Relaxed structures from a DFT study of interstitial H near the interface of amorphous HfO2 on amorphous SiO2

They can include metastable forms and reference structures, such as a clean host or a free molecule. Learned potentials proposed many of the starting structures, and made any amorphous part.

A periodic cell (HHf40O150Si35, charge +1), relaxed in HSE06:
226
Lattice="11 0 0 0 11 0 0 0 24.3671" pbc="T T T"
O 7.013 3.643 0.044
Hf 7.989 7.362 0.119
Si 8.032 2.376 0.167
Hf 3.262 10.797 0.304
O 1.069 3.305 0.541
O 0.864 8.609 0.511
O 7.114 1.233 0.949
Hf 4.317 7.611 0.92
O 9.304 2.835 1.086
Hf 10.52 4.705 1.111
O 6.22 8.052 1.19
Hf 10.775 10.199 1.17
O 1.479 0.271 1.329
H 4.766 3.985 1.328
O 9.05 8.733 1.363
O 8.661 5.869 1.5
Hf 7.337 10.101 1.492
O 3.472 9.374 1.869
O 9.185 0.176 2.008
O 3.934 1.003 1.953
Hf 2.124 2.171 2.081
O 4.646 3.606 2.21
O 0.603 5.93 2.253
O 3.428 6.782 2.512
Hf 5.781 1.872 2.699
O 0.191 9.127 2.948
O 5.858 10.775 2.894
O 7.454 2.981 3.034
O 0.318 1.938 3.105
Hf 9.271 1.922 3.13
O 2.188 3.914 3.122
O 9.834 4.164 3.218
Hf 1.619 7.68 3.249
Hf 7.878 4.991 3.276
O 7.555 9.103 3.263
Hf 9.354 8.277 3.418
Hf 3.714 10.533 3.541
Hf 3.893 5.108 3.682
O 5.975 5.503 3.691
O 2.485 1.05 3.965
Hf 0.442 4.998 4.231
O 8.162 0.57 4.336
O 8.375 6.667 4.349
O 10.918 7.104 4.385
O 2.734 8.847 4.455
O 5.223 1.724 4.552
O 2.162 6.073 4.653
Hf 6.697 10.017 4.851
Hf 1.056 1.836 5.132
O 9.942 2.236 5.218
O 4.719 10.175 5.21
O 3.933 3.934 5.347
O 9.243 9.065 5.305
O 7.665 4.426 5.447
O 4.419 6.33 5.549
O 6.135 8.136 5.467
O 1.306 3.798 5.614
Hf 6.482 6.178 5.731
O 0.245 0.081 5.781
O 10.229 5.251 5.96
Hf 9.146 0.321 6.105
Hf 4.09 8.384 6.133
Hf 9.813 7.23 6.192
Hf 4.413 2.212 6.355
Hf 9.106 3.603 6.585
Hf 2.744 5.16 6.582
O 2.425 1.623 6.68
O 7.258 10.648 6.678
O 8.052 6.744 7.051
O 0.438 7.977 7.119
O 8.334 1.834 7.165
O 2.719 9.692 7.365
Hf 0.745 9.999 7.374
O 4.86 0.563 7.529
O 3.18 6.991 7.479
O 5.886 2.884 7.582
O 9.723 10.319 7.813
O 0.024 3.064 7.945
O 3.402 3.677 7.928
O 5.052 8.754 7.881
O 1.251 5.477 7.994
O 5.829 5.761 8.028
Hf 6.728 0.989 8.237
O 8.809 4.246 8.483
Hf 1.814 2.226 8.56
O 0.819 0.48 8.754
Hf 1.675 7.371 8.79
Hf 7.792 6.036 8.945
Hf 4.01 10.319 8.948
Hf 5.093 4.002 9.236
Hf 10.819 4.62 9.233
O 9.799 6.485 9.233
Hf 4.886 7.354 9.312
O 3.321 1.249 9.513
O 0.428 8.928 9.516
O 6.078 10.446 9.582
O 8.404 1.155 9.655
O 3.176 8.463 9.662
O 6.919 7.605 9.767
Hf 10.015 10.861 9.779
O 3.809 5.761 9.924
O 5.952 2.21 10.035
O 6.853 4.637 10.17
O 1.365 3.517 10.274
O 1.071 6.244 10.473
Hf 7.954 2.933 10.59
O 9.053 9.267 10.645
O 9.832 3.699 10.884
Hf 10.403 7.683 10.863
O 3.97 3.617 11.004
Hf 7.032 9.338 10.987
O 10.776 0.907 11.213
O 5.113 8.313 11.268
O 3.887 10.56 11.258
Hf 4.176 1.644 11.402
Hf 2.602 5.056 11.466
O 8.964 6.63 11.832
Hf 0.256 2.625 11.926
O 7.346 10.881 12.138
Si 4.174 9.278 12.197
O 2.352 1.878 12.342
O 7.834 2.433 12.441
O 0.351 7.88 12.544
O 5.429 1.535 12.891
O 7.26 8.179 12.941
Si 6.995 1.168 13.036
O 1.047 4.358 12.971
O 3.504 5.89 13.01
O 2.921 8.684 13.015
Si 8.392 7.019 13.268
O 5.225 9.707 13.389
O 0.334 1.948 13.809
Si 1.845 1.422 13.851
O 1.941 10.848 13.973
O 7.712 5.805 14.074
Si 0.053 7.605 14.097
Si 6.186 8.645 14.129
O 9.681 4.168 14.29
O 9.446 7.755 14.255
Si 0.274 4.577 14.436
Si 4.348 6.023 14.377
O 5.388 7.287 14.407
Si 2.284 9.35 14.366
O 7.439 0.891 14.559
O 5.081 4.59 14.597
O 0.455 6.158 14.645
O 2.827 2.119 14.899
O 0.941 8.662 14.915
Si 8.403 4.765 15.115
O 7.089 9.357 15.261
O 3.366 9.315 15.559
O 7.245 3.789 15.715
Si 7.699 10.825 15.719
O 0.753 3.917 15.826
O 3.522 6.283 15.763
Si 5.631 3.88 15.952
O 9.252 10.91 16.197
O 4.985 2.423 16.254
Si 3.437 1.979 16.386
O 9.046 5.546 16.37
O 0.351 1.452 16.8
O 6.882 0.223 17.041
O 3.145 0.507 16.951
Si 3.381 9.93 17.049
Si 0.948 2.952 17.103
O 5.105 4.781 17.21
Si 4.269 6.18 17.206
Si 10.062 0.656 17.395
O 2.548 2.924 17.355
O 5.421 7.288 17.451
O 4.811 9.776 17.698
Si 8.962 5.718 17.963
O 2.394 9.078 17.997
O 9.211 1.784 18.216
Si 6.203 10.336 18.181
O 3.178 6.492 18.359
O 7.694 6.54 18.403
O 0.226 3.442 18.472
O 10.265 6.516 18.461
O 10.45 10.566 18.528
O 7.042 9.016 18.594
O 8.773 4.299 18.69
Si 6.479 7.5 18.652
Si 9.745 3.081 19.035
Si 2.632 7.866 19.053
O 6.02 0.264 19.468
O 1.252 7.532 19.745
Si 10.698 7.215 19.839
Si 9.966 10.203 20.03
O 5.879 7.114 20.108
O 3.634 8.379 20.237
O 9.922 8.601 20.158
O 8.506 10.794 20.376
Si 7.085 0.505 20.635
O 9.709 2.878 20.659
O 7.25 2.091 20.779
O 10.42 6.193 21.074
Si 4.716 7.57 21.128
O 0.02 10.873 21.079
Si 8.394 2.854 21.607
O 3.933 6.312 21.788
O 7.815 4.311 21.987
O 6.42 10.96 21.985
O 5.417 8.515 22.264
O 0.998 7.549 22.539
Si 0.471 0.305 22.554
O 1.018 1.847 22.587
Si 10.609 6.644 22.615
O 5.188 4.207 22.662
O 2.581 4.127 22.827
Si 3.88 5.139 22.91
O 8.591 2.067 23.035
Si 6.104 9.785 22.999
O 1.775 10.281 22.973
Si 6.688 4.598 23.115
O 9.378 7.522 23.125
Si 1.901 2.835 23.541
Si 1.643 8.648 23.486
O 6.78 6.123 23.551
O 10.715 5.414 23.67
O 10.427 10.937 23.701
O 3.214 8.572 23.846
O 7.448 9.39 23.833
O 5.167 10.401 24.178
O 2.998 1.871 24.259
O 3.991 5.848 24.363

A periodic cell (HHf40O150Si35, net moment 1 μB), relaxed in HSE06:
226
Lattice="11 0 0 0 11 0 0 0 24.3671" pbc="T T T"
O 6.933 3.592 0.072
Si 7.962 2.332 0.196
Hf 7.845 7.306 0.225
Hf 3.399 10.597 0.191
O 0.715 8.854 0.536
O 1.183 3.327 0.562
Hf 4.255 7.605 0.947
O 1.682 0.488 1.008
O 7.014 1.202 0.959
O 9.262 2.792 1.086
Hf 10.515 4.665 1.149
O 6.152 7.819 1.392
O 8.891 8.637 1.432
Hf 10.923 10.558 1.377
O 8.641 5.77 1.491
Hf 7.306 10.074 1.596
O 4.012 0.83 1.812
O 9.051 0.125 1.994
O 3.114 9.173 2.026
Hf 2.283 2.135 2.07
O 0.605 5.888 2.278
O 4.162 3.339 2.531
O 3.417 6.657 2.518
Hf 5.654 1.921 2.733
O 0.177 1.358 2.852
O 7.366 2.993 2.993
O 0.195 9.184 2.958
O 5.805 10.762 2.978
Hf 9.241 1.882 3.111
O 9.814 4.109 3.223
Hf 1.671 7.705 3.219
Hf 7.896 4.959 3.272
O 1.521 3.452 3.41
Hf 9.364 8.314 3.414
O 7.551 9.145 3.402
Hf 3.703 10.427 3.511
Hf 4.012 5.08 3.71
O 5.982 5.466 3.7
O 2.541 0.999 3.87
Hf 0.401 5.012 4.305
O 8.369 6.679 4.333
O 8.162 0.602 4.364
O 10.937 7.141 4.393
O 2.197 5.973 4.612
O 2.713 8.762 4.568
O 5.342 1.676 4.658
Hf 6.643 10.101 4.91
Hf 1.137 1.979 4.994
O 10.019 2.302 5.145
O 4.651 10.16 5.239
O 3.866 3.869 5.338
O 9.324 9.111 5.333
O 7.688 4.432 5.467
O 6.135 8.168 5.496
O 4.478 6.275 5.592
O 0.305 0.17 5.692
Hf 6.551 6.221 5.74
O 1.263 3.869 5.813
O 10.204 5.308 5.998
Hf 9.215 0.331 6.067
Hf 9.852 7.308 6.204
Hf 4.112 8.356 6.167
Hf 4.456 2.205 6.373
O 2.434 1.641 6.612
Hf 9.146 3.613 6.586
Hf 2.744 5.151 6.591
O 7.318 10.655 6.719
O 8.397 1.838 7.139
O 8.082 6.803 7.068
O 0.476 8.039 7.136
Hf 0.829 10.078 7.243
O 2.772 9.695 7.397
O 3.183 7.001 7.489
O 4.902 0.563 7.551
O 5.932 2.889 7.604
O 9.82 10.337 7.769
O 3.436 3.68 7.942
O 5.085 8.754 7.919
O 0.022 3.063 8.011
O 1.263 5.519 8.036
O 5.867 5.777 8.053
Hf 6.788 0.992 8.24
Hf 1.842 2.248 8.512
O 8.831 4.266 8.477
O 0.898 0.474 8.695
Hf 1.687 7.427 8.799
Hf 7.816 6.045 8.949
Hf 4.04 10.334 8.966
Hf 5.133 4.01 9.246
Hf 10.842 4.644 9.248
O 9.811 6.501 9.27
Hf 4.917 7.364 9.344
O 3.34 1.272 9.514
O 8.45 1.141 9.644
O 0.44 8.958 9.578
O 6.116 10.458 9.599
O 3.204 8.473 9.691
Hf 10.108 10.823 9.738
O 6.948 7.598 9.813
O 3.845 5.763 9.925
O 5.987 2.212 10.054
O 6.896 4.632 10.182
O 1.405 3.546 10.274
O 1.1 6.29 10.506
Hf 7.991 2.918 10.587
O 9.073 9.281 10.639
O 9.856 3.711 10.896
Hf 10.424 7.699 10.892
O 4.009 3.63 11.012
Hf 7.067 9.354 10.993
O 10.844 0.927 11.147
O 5.141 8.333 11.292
O 3.912 10.578 11.268
Hf 4.21 1.663 11.399
Hf 2.623 5.069 11.446
Hf 0.293 2.636 11.899
O 9.007 6.648 11.903
Si 4.194 9.297 12.209
O 7.365 10.879 12.173
O 2.388 1.896 12.348
O 7.868 2.429 12.442
O 0.344 7.99 12.575
O 5.456 1.55 12.905
O 1.069 4.373 12.96
O 3.538 5.909 12.981
O 7.271 8.196 12.971
O 2.934 8.7 13.018
Si 7.019 1.179 13.05
Si 8.413 7.054 13.321
O 5.227 9.727 13.415
Si 1.855 1.439 13.845
O 0.345 1.963 13.786
O 1.93 10.863 13.96
O 7.741 5.845 14.143
Si 0.051 7.661 14.115
Si 6.191 8.667 14.149
O 9.693 4.166 14.268
O 9.449 7.818 14.31
Si 0.281 4.606 14.409
Si 4.361 6.035 14.355
O 5.394 7.305 14.427
Si 2.29 9.371 14.362
O 7.471 0.915 14.578
O 5.101 4.604 14.584
O 0.439 6.191 14.595
O 2.823 2.129 14.91
O 0.964 8.68 14.954
Si 8.437 4.759 15.131
O 7.091 9.383 15.284
O 3.371 9.36 15.552
O 7.252 3.811 15.736
O 3.485 6.27 15.713
Si 7.706 10.849 15.745
O 0.781 3.994 15.814
Si 5.631 3.897 15.949
O 9.256 10.919 16.248
O 4.971 2.444 16.264
Si 3.418 2.001 16.403
O 9.162 5.469 16.384
O 0.347 1.55 16.728
O 6.861 0.258 17.047
O 3.096 0.534 16.976
Si 3.341 9.952 17.05
Si 0.943 3.031 17.095
O 5.084 4.808 17.191
Si 4.2 6.177 17.17
Si 10.11 0.724 17.378
O 2.541 2.971 17.362
O 5.294 7.333 17.436
O 4.773 9.814 17.687
Si 8.949 5.746 17.95
O 2.355 9.057 17.964
O 9.232 1.86 18.161
O 7.601 6.532 18.158
Si 6.172 10.347 18.164
O 3.075 6.445 18.299
O 0.209 3.501 18.475
O 10.18 6.613 18.5
O 7.012 9.011 18.519
O 10.679 10.694 18.5
Si 6.434 7.504 18.564
O 8.754 4.365 18.746
Si 9.722 3.129 19.045
Si 2.591 7.836 19.013
O 5.97 0.233 19.48
O 1.241 7.508 19.774
Si 10.668 7.278 19.88
O 8.577 10.941 19.925
O 5.92 7.1 20.045
Si 10.051 10.318 19.952
O 3.654 8.34 20.135
O 9.985 8.722 20.141
Si 7.174 0.426 20.518
O 9.61 2.891 20.663
O 7.173 1.992 20.848
Si 4.725 7.536 21.043
O 10.319 6.272 21.104
O 10.884 0.021 21.151
Si 8.299 2.828 21.63
O 3.959 6.241 21.635
O 6.965 10.507 21.788
O 7.641 4.258 21.986
O 5.341 8.455 22.223
Si 0.429 0.353 22.629
O 1.054 1.877 22.628
O 2.443 4.253 22.698
Si 10.474 6.65 22.679
O 0.861 7.546 22.654
O 5.034 4.134 22.776
Si 6.028 9.793 22.845
Si 3.786 5.2 22.855
O 1.685 10.257 22.872
O 8.534 2.064 23.057
Si 6.564 4.548 23.169
O 9.211 7.48 23.181
O 4.907 10.843 23.327
Si 1.881 2.961 23.483
Si 1.492 8.715 23.528
O 6.647 6.073 23.583
H 4.084 2.515 23.714
O 10.626 5.379 23.689
O 10.43 0.095 23.839
O 3.082 8.574 23.87
O 3.247 2.141 24.035
O 7.077 9.355 24.018
O 3.817 5.957 24.259

A periodic cell (HHf40O150Si35, net moment 1 μB), relaxed in HSE06:
226
Lattice="11 0 0 0 11 0 0 0 24.3671" pbc="T T T"
O 7.018 3.692 0.069
Si 7.98 2.383 0.19
Hf 8.038 7.353 0.167
Hf 3.346 10.791 0.198
O 1.191 3.285 0.567
O 0.816 8.757 0.603
O 7.018 1.271 0.934
Hf 4.334 7.619 0.896
O 9.292 2.815 1.081
Hf 10.585 4.624 1.157
O 6.248 8.016 1.221
O 1.677 0.279 1.264
O 9.021 8.713 1.417
Hf 10.844 10.444 1.414
O 8.721 5.832 1.513
Hf 7.262 10.087 1.485
O 4.007 0.914 1.86
O 3.485 9.308 1.853
O 9.003 0.146 1.983
Hf 2.25 2.117 2.056
O 0.657 5.864 2.29
O 4.162 3.399 2.534
O 3.448 6.722 2.468
Hf 5.653 1.97 2.705
O 0.147 1.353 2.883
O 5.841 10.812 2.936
O 7.376 3.024 2.982
O 0.194 9.141 3.011
Hf 9.234 1.88 3.103
O 9.82 4.12 3.229
Hf 7.912 4.971 3.241
Hf 1.623 7.633 3.214
O 7.532 9.144 3.312
O 1.491 3.438 3.405
Hf 9.331 8.297 3.418
Hf 3.731 10.467 3.484
O 5.995 5.52 3.648
Hf 4.025 5.113 3.682
O 2.544 1.018 3.901
Hf 0.399 4.981 4.323
O 8.353 6.682 4.349
O 8.179 0.598 4.367
O 10.922 7.102 4.396
O 2.759 8.766 4.44
O 5.348 1.702 4.634
O 2.201 5.98 4.582
Hf 6.67 10.111 4.853
Hf 1.129 1.967 4.99
O 10.008 2.317 5.162
O 4.68 10.178 5.207
O 3.894 3.902 5.325
O 9.287 9.096 5.319
O 7.666 4.437 5.445
O 6.149 8.184 5.462
O 4.489 6.301 5.573
O 0.293 0.164 5.699
Hf 6.557 6.24 5.707
O 1.286 3.874 5.814
O 10.195 5.297 6.018
Hf 9.207 0.341 6.078
Hf 4.12 8.378 6.126
Hf 9.838 7.297 6.209
Hf 4.457 2.215 6.345
O 2.435 1.65 6.612
Hf 9.108 3.617 6.575
Hf 2.759 5.157 6.584
O 7.307 10.66 6.695
O 8.068 6.794 7.07
O 0.464 8.038 7.129
O 8.388 1.838 7.151
Hf 0.824 10.078 7.247
O 2.775 9.711 7.347
O 3.158 7.022 7.446
O 4.894 0.568 7.533
O 5.926 2.889 7.595
O 9.809 10.326 7.77
O 3.435 3.691 7.936
O 5.08 8.747 7.891
O 0.02 3.055 8.011
O 1.265 5.511 8.031
O 5.847 5.775 8.074
Hf 6.775 0.982 8.226
Hf 1.84 2.25 8.5
O 8.821 4.262 8.475
O 0.896 0.469 8.698
Hf 1.681 7.415 8.79
Hf 4.032 10.338 8.939
Hf 7.804 6.037 8.955
Hf 5.126 4.01 9.239
Hf 10.836 4.635 9.24
O 9.801 6.495 9.274
Hf 4.912 7.37 9.331
O 3.337 1.273 9.504
O 8.438 1.123 9.645
O 0.433 8.943 9.58
O 6.102 10.448 9.585
O 3.196 8.484 9.661
Hf 10.099 10.813 9.739
O 6.94 7.6 9.809
O 3.821 5.781 9.928
O 5.977 2.207 10.048
O 6.891 4.623 10.185
O 1.4 3.544 10.278
O 1.089 6.277 10.498
Hf 7.984 2.905 10.583
O 9.071 9.274 10.652
O 9.849 3.697 10.889
Hf 10.421 7.682 10.898
O 4 3.635 11.008
Hf 7.06 9.355 10.988
O 10.832 0.915 11.151
O 5.132 8.335 11.289
O 3.903 10.581 11.26
Hf 4.202 1.664 11.388
Hf 2.612 5.07 11.447
Hf 0.288 2.626 11.896
O 8.987 6.648 11.907
Si 4.189 9.305 12.204
O 7.345 10.882 12.168
O 2.38 1.888 12.346
O 7.858 2.425 12.442
O 0.363 7.911 12.582
O 5.44 1.556 12.902
Si 7.002 1.18 13.049
O 1.036 4.361 12.976
O 3.502 5.905 13.006
O 7.272 8.211 12.983
O 2.934 8.705 13.021
Si 8.407 7.061 13.329
O 5.22 9.737 13.412
Si 1.852 1.435 13.845
O 0.334 1.938 13.783
O 1.952 10.863 13.994
Si 0.066 7.622 14.129
Si 6.177 8.673 14.149
O 7.723 5.866 14.163
O 9.658 4.174 14.288
O 9.464 7.806 14.311
Si 0.255 4.578 14.429
Si 4.337 6.048 14.373
O 5.374 7.313 14.413
Si 2.303 9.363 14.376
O 7.444 0.912 14.581
O 5.08 4.621 14.608
O 0.439 6.159 14.656
O 2.807 2.152 14.908
O 0.977 8.659 14.95
Si 8.413 4.779 15.154
O 7.057 9.386 15.302
O 3.385 9.34 15.572
O 7.232 3.826 15.756
O 0.72 3.905 15.822
O 3.494 6.304 15.75
Si 7.666 10.854 15.756
Si 5.615 3.92 15.973
O 4.953 2.469 16.279
O 9.209 10.916 16.275
Si 3.406 2.015 16.397
O 9.124 5.491 16.414
O 0.308 1.46 16.849
O 3.117 0.538 16.949
O 6.824 0.28 17.059
Si 0.903 2.968 17.118
Si 3.359 9.963 17.057
O 5.079 4.829 17.221
Si 4.229 6.22 17.199
O 2.504 2.944 17.373
O 5.363 7.345 17.442
Si 10.019 0.677 17.463
O 4.771 9.822 17.743
Si 8.961 5.743 17.99
O 2.359 9.11 17.993
O 9.16 1.826 18.246
Si 6.168 10.382 18.205
O 3.125 6.522 18.343
O 7.664 6.589 18.273
O 0.173 3.481 18.478
O 10.237 6.555 18.528
Si 6.462 7.541 18.61
O 7.023 9.059 18.569
O 10.412 10.612 18.621
O 8.733 4.354 18.767
Si 9.701 3.118 19.072
Si 2.614 7.903 19.053
O 5.971 0.283 19.509
O 1.245 7.597 19.782
Si 10.7 7.24 19.906
O 5.904 7.138 20.076
Si 9.91 10.221 20.115
O 3.658 8.405 20.201
O 9.904 8.615 20.232
O 8.425 10.773 20.407
Si 7.03 0.517 20.685
O 9.67 2.887 20.687
O 7.208 2.102 20.813
O 10.488 6.186 21.12
Si 4.724 7.57 21.093
O 10.887 10.916 21.206
Si 8.354 2.871 21.641
O 3.934 6.292 21.688
O 7.795 4.336 22.008
O 6.365 10.956 22.033
H 3.883 0.318 22.151
O 5.408 8.498 22.253
O 1.004 1.879 22.604
Si 0.416 0.351 22.66
O 5.189 4.241 22.663
Si 10.656 6.594 22.681
O 1.017 7.528 22.666
O 2.583 4.135 22.772
Si 3.867 5.163 22.863
Si 6.155 9.72 23.016
O 1.704 10.293 22.968
O 8.54 2.068 23.052
Si 6.675 4.637 23.149
O 9.407 7.452 23.156
Si 1.963 2.833 23.517
O 6.768 6.162 23.578
Si 1.583 8.704 23.579
O 10.763 5.346 23.712
O 3.184 8.647 23.849
O 7.519 9.33 23.79
O 10.45 0.07 23.89
O 3.099 1.853 24.134
O 3.916 5.945 24.264
O 5.3 10.263 24.3

A periodic cell (HHf40O150Si35, charge -1), relaxed in HSE06:
226
Lattice="11 0 0 0 11 0 0 0 24.3671" pbc="T T T"
O 5.282 10.16 0.037
O 6.96 3.666 0.053
Si 7.95 2.377 0.184
Hf 8.005 7.328 0.161
O 0.663 8.803 0.51
O 1.118 3.341 0.578
O 7.004 1.25 0.936
Hf 4.279 7.665 0.927
O 1.692 0.331 1.084
O 9.256 2.816 1.074
Hf 10.569 4.659 1.161
O 6.208 7.973 1.272
O 8.961 8.653 1.434
Hf 10.886 10.495 1.368
O 8.689 5.789 1.488
Hf 7.259 10.035 1.501
O 4.014 0.854 1.809
O 9.012 0.12 1.974
Hf 2.267 2.105 1.99
O 3.201 9.037 2.118
O 0.646 5.891 2.296
O 4.203 3.357 2.544
O 3.471 6.593 2.46
Hf 5.657 1.922 2.685
O 0.164 1.351 2.831
O 5.807 10.751 2.923
O 7.371 3.006 2.978
O 0.228 9.155 2.967
Hf 9.239 1.864 3.069
O 9.835 4.114 3.226
Hf 7.926 4.951 3.229
Hf 1.737 7.689 3.222
O 1.526 3.438 3.388
Hf 9.385 8.314 3.411
O 7.564 9.159 3.353
Hf 3.706 10.433 3.444
Hf 4.053 5.067 3.684
O 6.018 5.507 3.659
O 2.545 0.995 3.85
Hf 0.432 5.006 4.296
O 8.373 6.681 4.328
O 8.173 0.604 4.355
O 10.95 7.122 4.405
O 5.387 1.646 4.638
O 2.241 5.958 4.596
O 2.674 8.741 4.635
Hf 6.647 10.131 4.849
Hf 1.151 1.98 4.943
O 10.025 2.299 5.134
O 4.648 10.152 5.182
O 3.919 3.871 5.347
O 9.341 9.104 5.328
O 7.687 4.428 5.443
O 6.16 8.197 5.471
O 0.313 0.168 5.647
O 4.521 6.285 5.59
Hf 6.59 6.255 5.666
O 1.301 3.864 5.805
Hf 9.227 0.331 6.047
O 10.22 5.29 5.999
Hf 4.132 8.361 6.147
Hf 9.869 7.294 6.193
Hf 4.484 2.18 6.334
Hf 9.136 3.608 6.545
O 2.458 1.628 6.583
Hf 2.777 5.144 6.577
O 7.326 10.652 6.689
O 8.416 1.827 7.139
O 8.088 6.782 7.06
O 0.48 8.035 7.148
Hf 0.86 10.072 7.173
O 2.795 9.687 7.394
O 4.915 0.542 7.54
O 3.194 6.996 7.479
O 5.944 2.865 7.598
O 9.855 10.321 7.744
O 3.446 3.672 7.946
O 5.101 8.739 7.918
O 0.05 3.037 8.013
O 1.275 5.513 8.03
O 5.854 5.755 8.106
Hf 6.807 0.963 8.219
O 8.854 4.257 8.448
Hf 1.864 2.229 8.472
O 0.935 0.437 8.655
Hf 1.7 7.418 8.794
Hf 7.817 6.013 8.938
Hf 4.051 10.321 8.954
Hf 5.145 3.992 9.234
Hf 10.856 4.623 9.229
O 9.806 6.475 9.301
Hf 4.932 7.351 9.34
O 3.352 1.262 9.506
O 8.461 1.095 9.638
O 0.445 8.93 9.616
O 6.135 10.436 9.593
O 3.216 8.465 9.691
Hf 10.151 10.774 9.71
O 6.964 7.575 9.822
O 3.837 5.765 9.942
O 5.992 2.186 10.055
O 6.926 4.589 10.178
O 1.421 3.539 10.277
O 1.106 6.271 10.502
Hf 8.003 2.87 10.582
O 9.09 9.262 10.651
O 9.863 3.679 10.88
Hf 10.431 7.662 10.909
O 4.022 3.624 11.013
Hf 7.086 9.344 10.985
O 10.873 0.908 11.108
O 5.161 8.325 11.302
O 3.923 10.571 11.261
Hf 4.221 1.656 11.38
Hf 2.626 5.058 11.436
Hf 0.307 2.613 11.874
O 9.002 6.646 11.949
Si 4.206 9.294 12.202
O 7.355 10.859 12.192
O 2.397 1.881 12.344
O 7.876 2.4 12.446
O 0.373 7.912 12.595
O 5.449 1.55 12.904
O 1.033 4.35 12.975
O 3.512 5.897 13.002
O 7.284 8.216 13.014
O 2.944 8.697 13.012
Si 7.007 1.166 13.058
Si 8.419 7.072 13.363
O 5.219 9.735 13.423
Si 1.857 1.429 13.836
O 0.337 1.924 13.765
O 1.953 10.855 13.989
Si 0.077 7.621 14.139
O 7.733 5.882 14.205
Si 6.176 8.678 14.164
O 9.653 4.167 14.295
O 9.479 7.821 14.341
Si 0.252 4.57 14.423
Si 4.341 6.045 14.368
O 5.374 7.313 14.424
Si 2.317 9.358 14.367
O 7.422 0.918 14.602
O 5.091 4.622 14.61
O 0.435 6.15 14.655
O 2.803 2.152 14.904
O 1.002 8.647 14.959
Si 8.423 4.779 15.176
O 7.04 9.397 15.329
O 3.407 9.348 15.554
O 3.479 6.293 15.736
O 7.234 3.834 15.78
O 0.722 3.903 15.818
Si 7.652 10.866 15.781
Si 5.614 3.924 15.979
O 4.948 2.472 16.28
O 9.203 10.933 16.274
Si 3.399 2.017 16.394
O 9.158 5.475 16.431
O 0.304 1.471 16.849
O 3.103 0.539 16.938
Si 3.362 9.965 17.041
O 6.836 0.295 17.102
Si 0.899 2.976 17.122
O 5.063 4.832 17.221
Si 4.196 6.212 17.193
O 2.502 2.948 17.372
Si 10.013 0.693 17.463
O 5.305 7.357 17.453
O 4.774 9.84 17.722
Si 8.943 5.76 17.996
O 2.355 9.098 17.953
O 9.161 1.848 18.244
O 7.599 6.556 18.202
Si 6.163 10.379 18.23
O 3.077 6.501 18.323
O 0.17 3.495 18.481
O 10.173 6.626 18.55
O 7.019 9.042 18.543
Si 6.434 7.536 18.595
O 10.407 10.621 18.609
O 8.734 4.378 18.786
Si 2.6 7.901 19.026
Si 9.696 3.135 19.082
O 5.928 0.225 19.562
O 1.232 7.614 19.76
Si 10.686 7.282 19.927
O 5.91 7.152 20.076
O 3.664 8.412 20.142
Si 9.898 10.271 20.114
O 9.931 8.67 20.281
O 8.391 10.775 20.347
Si 7.006 0.5 20.715
O 9.641 2.907 20.694
O 7.183 2.089 20.792
O 10.483 6.217 21.127
Si 4.712 7.598 21.072
O 10.823 0.057 21.178
Si 8.31 2.875 21.632
O 3.909 6.323 21.645
O 7.719 4.328 21.987
O 6.454 10.954 22.108
O 5.365 8.525 22.241
Si 0.387 0.413 22.647
H 3.924 0.386 22.558
O 1.045 1.919 22.633
O 5.113 4.267 22.675
Si 10.664 6.625 22.693
O 1.036 7.54 22.663
O 2.499 4.247 22.758
Si 3.815 5.228 22.848
O 1.617 10.303 22.875
O 8.506 2.081 23.041
Si 6.613 4.627 23.146
Si 6.108 9.72 23.051
O 9.39 7.454 23.162
Si 1.928 2.945 23.54
O 6.729 6.15 23.567
Si 1.539 8.772 23.561
O 10.76 5.368 23.709
O 7.473 9.281 23.813
O 10.402 0.157 23.866
O 3.126 8.765 23.924
O 3.869 6.044 24.227
O 3.113 2.113 24.267
Hf 3.411 10.989 24.273
